Relaxed crystal structures

KVCl6 (F-43m), relaxed in r2SCAN+rVV10:
{"group": "F-43m", "cell": {"a": 9.526}, "sites": [["K", "4a", 0, 0, 0], ["V", "4c", 0.25, 0.25, 0.25], ["Cl", "24g", 0.0126, 0.25, 0.25]]}

KGaCl4 (I-4), relaxed in r2SCAN+rVV10:
{"group": "I-4", "cell": {"a": 7.784, "c": 5.396}, "sites": [["Ga", "2a", 0, 0, 0], ["K", "2c", 0, 0.5, 0.25], ["Cl", "8g", 0.1959, 0.1227, 0.2283]]}

Cs3KCl4 (P4/mmm), relaxed in r2SCAN+rVV10:
{"group": "P4/mmm", "cell": {"a": 8.22, "c": 4.159}, "sites": [["K", "1a", 0, 0, 0], ["Cs", "1d", 0.5, 0.5, 0.5], ["Cs", "2e", 0, 0.5, 0.5], ["Cl", "4j", 0.2561, 0.2561, 0]]}

Cs3KCl4 (P4/mmm), relaxed in r2SCAN+rVV10:
{"group": "P4/mmm", "cell": {"a": 8.027, "c": 4.004}, "sites": [["Cs", "1a", 0, 0, 0], ["Cs", "2f", 0, 0.5, 0], ["K", "1c", 0.5, 0.5, 0], ["Cl", "4k", 0.2599, 0.2599, 0.5]]}

Cs2KCl3 (Cmcm), relaxed in r2SCAN+rVV10:
{"group": "Cmcm", "cell": {"a": 4.162, "b": 33.288, "c": 5.944}, "sites": [["K", "4c", 0, 0.783, 0.25], ["Cs", "4c", 0, 0.6289, 0.25], ["Cs", "4c", 0, 0.4577, 0.25], ["Cl", "4c", 0, 0.2155, 0.25], ["Cl", "4c", 0, 0.8731, 0.25], ["Cl", "4c", 0, 0.0432, 0.25]]}

KTlCl4 (I-4), relaxed in r2SCAN+rVV10:
{"group": "I-4", "cell": {"a": 7.953, "c": 5.645}, "sites": [["Tl", "2a", 0, 0, 0], ["K", "2c", 0, 0.5, 0.25], ["Cl", "8g", 0.2035, 0.1433, 0.2544]]}

Rb7K3Cl10 (Cm), relaxed in r2SCAN+rVV10:
{"group": "Cm", "cell": {"a": 23.628, "b": 6.413, "c": 10.358, "beta": 106.19}, "sites": [["K", "2a", 0.0473, 0, 0.7164], ["K", "2a", 0.9447, 0, 0.3114], ["K", "2a", 0.1403, 0, 0.2043], ["Rb", "2a", 0.8559, 0, 0.8369], ["Rb", "2a", 0.1767, 0.5, 0.9273], ["Rb", "2a", 0.8125, 0.5, 0.1086], ["Rb", "2a", 0.0836, 0.5, 0.4489], ["Rb", "2a", 0.9066, 0.5, 0.5809], ["Rb", "2a", 0.2166, 0, 0.6486], ["Rb", "2a", 0.7733, 0, 0.3901], ["Cl", "2a", 0.0462, 0.5, 0.7257], ["Cl", "2a", 0.944, 0.5, 0.3036], ["Cl", "2a", 0.1405, 0.5, 0.2025], ["Cl", "2a", 0.8501, 0.5, 0.8317], ["Cl", "2a", 0.17, 0, 0.927], ["Cl", "2a", 0.8186, 0, 0.1158], ["Cl", "2a", 0.0806, 0, 0.443], ["Cl", "2a", 0.9124, 0, 0.5814], ["Cl", "2a", 0.2212, 0.5, 0.6521], ["Cl", "2a", 0.7678, 0.5, 0.3844]]}

K3Tl7Cl10 (Cm), relaxed in r2SCAN+rVV10:
{"group": "Cm", "cell": {"a": 22.794, "b": 6.254, "c": 10.077, "beta": 105.93}, "sites": [["K", "2a", 0.0473, 0, 0.7164], ["K", "2a", 0.9485, 0, 0.2853], ["K", "2a", 0.1373, 0, 0.1976], ["Tl", "2a", 0.8714, 0, 0.8351], ["Tl", "2a", 0.1785, 0.5, 0.9167], ["Tl", "2a", 0.8178, 0.5, 0.1084], ["Tl", "2a", 0.0918, 0.5, 0.4569], ["Tl", "2a", 0.9079, 0.5, 0.5673], ["Tl", "2a", 0.2247, 0, 0.6551], ["Tl", "2a", 0.7719, 0, 0.3685], ["Cl", "2a", 0.0456, 0.5, 0.7256], ["Cl", "2a", 0.9549, 0.5, 0.2976], ["Cl", "2a", 0.1364, 0.5, 0.1847], ["Cl", "2a", 0.8547, 0.5, 0.8357], ["Cl", "2a", 0.1727, 0, 0.9286], ["Cl", "2a", 0.8206, 0, 0.0919], ["Cl", "2a", 0.0822, 0, 0.4422], ["Cl", "2a", 0.9125, 0, 0.5544], ["Cl", "2a", 0.2458, 0.5, 0.66], ["Cl", "2a", 0.7661, 0.5, 0.3849]]}

KIn4Cl5 (P-1), relaxed in r2SCAN+rVV10:
{"group": "P-1", "cell": {"a": 10.655, "b": 6.225, "c": 9.605, "alpha": 81.5, "beta": 104.67, "gamma": 85.9}, "sites": [["K", "2i", 0.0699, 0.9371, 0.7468], ["In", "2i", 0.2332, 0.8829, 0.1773], ["In", "2i", 0.3802, 0.3623, 0.9098], ["In", "2i", 0.1938, 0.4864, 0.4518], ["In", "2i", 0.4356, 0.7474, 0.6442], ["Cl", "2i", 0.0825, 0.4506, 0.7045], ["Cl", "2i", 0.2772, 0.3415, 0.1547], ["Cl", "2i", 0.344, 0.917, 0.9329], ["Cl", "2i", 0.1842, 1.0479, 0.4855], ["Cl", "2i", 0.519, 0.1874, 0.6517]]}

K3In7Cl10 (P1), relaxed in PBEsol:
{"group": "P1", "cell": {"a": 11.203, "b": 6.168, "c": 9.931, "alpha": 82.61, "beta": 104.27, "gamma": 84.76}, "sites": [["K", "1a", 0.0699, 0.9371, 0.7468], ["K", "1a", 0.8365, 0.0964, 0.3222], ["K", "1a", 0.2417, 0.898, 0.2449], ["In", "1a", 0.6955, 0.1565, 0.8407], ["In", "1a", 0.3497, 0.3823, 0.9467], ["In", "1a", 0.557, 0.6818, 0.1249], ["In", "1a", 0.1283, 0.4945, 0.4817], ["In", "1a", 0.7635, 0.5404, 0.5987], ["In", "1a", 0.3937, 0.7644, 0.6749], ["In", "1a", 0.5319, 0.2872, 0.4026], ["Cl", "1a", 0.0569, 0.4423, 0.7325], ["Cl", "1a", 0.8539, 0.5871, 0.3488], ["Cl", "1a", 0.2893, 0.3884, 0.2134], ["Cl", "1a", 0.6309, 0.6991, 0.8656], ["Cl", "1a", 0.305, 0.9496, 0.9655], ["Cl", "1a", 0.5964, 0.1227, 0.1037], ["Cl", "1a", 0.1091, 0.0594, 0.4559], ["Cl", "1a", 0.7983, 0.9685, 0.612], ["Cl", "1a", 0.4541, 0.2453, 0.6635], ["Cl", "1a", 0.4988, 0.8148, 0.4362]]}

K3In7Cl10 (P1), relaxed in r2SCAN+rVV10:
{"group": "P1", "cell": {"a": 10.854, "b": 6.227, "c": 9.898, "alpha": 81.77, "beta": 103.32, "gamma": 84.14}, "sites": [["K", "1a", 0.0699, 0.9371, 0.7468], ["K", "1a", 0.8596, 0.1315, 0.2923], ["K", "1a", 0.2297, 0.9015, 0.2223], ["In", "1a", 0.7362, 0.1359, 0.8335], ["In", "1a", 0.3605, 0.3904, 0.9351], ["In", "1a", 0.5727, 0.6867, 0.1074], ["In", "1a", 0.1605, 0.4935, 0.4857], ["In", "1a", 0.7756, 0.5451, 0.5713], ["In", "1a", 0.4119, 0.7738, 0.6673], ["In", "1a", 0.5377, 0.2821, 0.3835], ["Cl", "1a", 0.0597, 0.446, 0.7246], ["Cl", "1a", 0.8898, 0.6132, 0.3257], ["Cl", "1a", 0.2772, 0.3937, 0.1878], ["Cl", "1a", 0.6669, 0.6941, 0.8563], ["Cl", "1a", 0.3157, 0.9632, 0.9521], ["Cl", "1a", 0.6154, 0.1181, 0.0813], ["Cl", "1a", 0.1322, 0.0698, 0.4639], ["Cl", "1a", 0.8017, 0.9711, 0.5728], ["Cl", "1a", 0.49, 0.2336, 0.6669], ["Cl", "1a", 0.4955, 0.8309, 0.4078]]}

Rb2KVCl5 (P4/mmm), relaxed in PBEsol:
{"group": "P4/mmm", "cell": {"a": 4.807, "c": 11.095}, "sites": [["Rb", "2g", 0, 0, 0.2917], ["K", "1c", 0.5, 0.5, 0], ["V", "1d", 0.5, 0.5, 0.5], ["Cl", "1a", 0, 0, 0], ["Cl", "2e", 0, 0.5, 0.5], ["Cl", "2h", 0.5, 0.5, 0.2769]]}

Rb2KVCl5 (P4/mmm), relaxed in r2SCAN+rVV10:
{"group": "P4/mmm", "cell": {"a": 4.851, "c": 11.141}, "sites": [["Rb", "2g", 0, 0, 0.291], ["K", "1c", 0.5, 0.5, 0], ["V", "1d", 0.5, 0.5, 0.5], ["Cl", "1a", 0, 0, 0], ["Cl", "2e", 0, 0.5, 0.5], ["Cl", "2h", 0.5, 0.5, 0.2742]]}
